Relaxed surfaces of Eu2Co2SiN (Immm)

Miller indices refer to the conventional cell with roughly a = 3.8 Å, b = 6.1 Å, c = 9.1 Å. A slab's termination, or an adsorbate's site, needn't be the most stable one. Unless it was free, the lattice is the bulk crystal's, which may come from another functional.

A (001) slab (4 Co, 4 Eu, 2 N and 2 Si atoms, net moment 28.5 μB), relaxed in RPBE:
12
Lattice="3.8591 0 0 0 6.1083 0 0 0 23.5152" pbc="T T F"
Eu 0 0 7.828
N 1.93 0 9.441
Si 0 3.054 9.45
Co 1.93 1.786 9.452
Co 1.93 4.322 9.452
Eu 0 0 11.23
Eu 1.93 3.054 12.285
Si 1.93 0 14.066
Co 0 1.268 14.063
N 0 3.054 14.074
Co 0 4.84 14.063
Eu 1.93 3.054 15.687

A (001) slab with H added as an adsorbate (8 Co, 8 Eu, 1 H, 4 N and 4 Si atoms, net moment 56.2 μB), relaxed in RPBE with the first 14 atoms held:
25
Lattice="3.8591 6.1083 0 -3.8591 6.1083 0 0 0 23.5152" pbc="T T F"
Eu 0 0 6.578
Eu 0 6.108 6.578
Si 0 3.054 8.2
Co -1.93 4.322 8.202
Co 1.93 4.322 8.202
N -1.93 6.108 8.191
N 1.93 6.108 8.191
Co -1.93 7.894 8.202
Co 1.93 7.894 8.202
Si 0 9.162 8.2
Eu 0 0 9.98
Eu 0 6.108 9.98
Eu -1.93 3.054 11.035
Eu 1.93 3.054 11.035
Co 0 1.264 12.731
Co 0 4.844 12.731
N 0 3.054 12.75
Si -1.93 6.108 12.799
Si 1.93 6.108 12.799
Co 0 7.392 12.81
Co 0 10.933 12.81
N 0 9.162 12.858
Eu -1.801 3.054 14.515
Eu 1.801 3.054 14.515
H 0 3.054 16.021

A (001) slab (8 Co, 8 Eu, 4 N and 4 Si atoms, net moment 56.8 μB), relaxed in RPBE with the first 14 atoms held:
24
Lattice="3.8591 6.1083 0 -3.8591 6.1083 0 0 0 23.5152" pbc="T T F"
Eu 0 0 6.578
Eu 0 6.108 6.578
Si 0 3.054 8.2
Co -1.93 4.322 8.202
Co 1.93 4.322 8.202
N -1.93 6.108 8.191
N 1.93 6.108 8.191
Co -1.93 7.894 8.202
Co 1.93 7.894 8.202
Si 0 9.162 8.2
Eu 0 0 9.98
Eu 0 6.108 9.98
Eu -1.93 3.054 11.035
Eu 1.93 3.054 11.035
Co 0 1.269 12.813
N 0 3.054 12.822
Co 0 4.839 12.813
Si -1.93 6.108 12.819
Si 1.929 6.108 12.819
Co 0 7.377 12.813
N 0 9.162 12.822
Co 0 10.948 12.812
Eu -1.93 3.054 14.438
Eu 1.93 3.054 14.438
